Relaxed structures: P63/mmc Ti2InN(0001) on P6/mmm TiB2(0001)

1 cell of Ti2InN(0001) on 1 of TiB2(0001), with [2-1-10] along [11-20]; the film is strained by −1.3% and −1.3% in the plane and +0.9% along its normal. The learned potential PET-MAD placed the film on the substrate, for up to three pairs of terminations. DFT then relaxed up to 6 Å on each side of the interface, with the rest of the substrate held and the rest of the film rigid, and the same atoms of each slab alone.

The interface (8 B, 2 In, 2 N and 8 Ti atoms), relaxed in r2SCAN+rVV10:
20
Lattice="3.0264 0 0 -1.5132 2.621 0 0 0 38.4" pbc="T T F"
Ti 3.024 0 6.917
B 1.511 0.873 8.489
B -0.002 1.746 8.489
Ti 3.026 0 10.118
B 1.513 0.874 11.711
B 0 1.747 11.711
Ti 0 0 13.321
B 1.514 0.874 14.923
B 0 1.748 14.923
Ti 0 0 16.535
B 1.514 0.874 18.142
B 0.001 1.747 18.115
Ti 3.025 0.001 19.754
N -0.007 1.751 21.026
Ti 1.499 0.882 22.073
In 3.021 0.004 24.476
Ti 1.506 0.875 26.842
N -0.008 1.749 27.966
Ti 3.019 0.001 29.091
In 1.5 0.866 31.552

The strained slab of P63/mmc Ti2InN(0001) alone (2 In, 2 N and 4 Ti atoms), relaxed in r2SCAN+rVV10:
8
Lattice="3.0264 0 0 -1.5132 2.621 0 0 0 25.6" pbc="T T F"
Ti -0.001 0.002 6.928
N 0.003 1.748 8.045
Ti 1.516 0.874 9.167
In 0.007 0.001 11.562
Ti 1.518 0.872 13.928
N 0.004 1.746 15.053
Ti -1.509 2.618 16.178
In 1.512 0.863 18.638
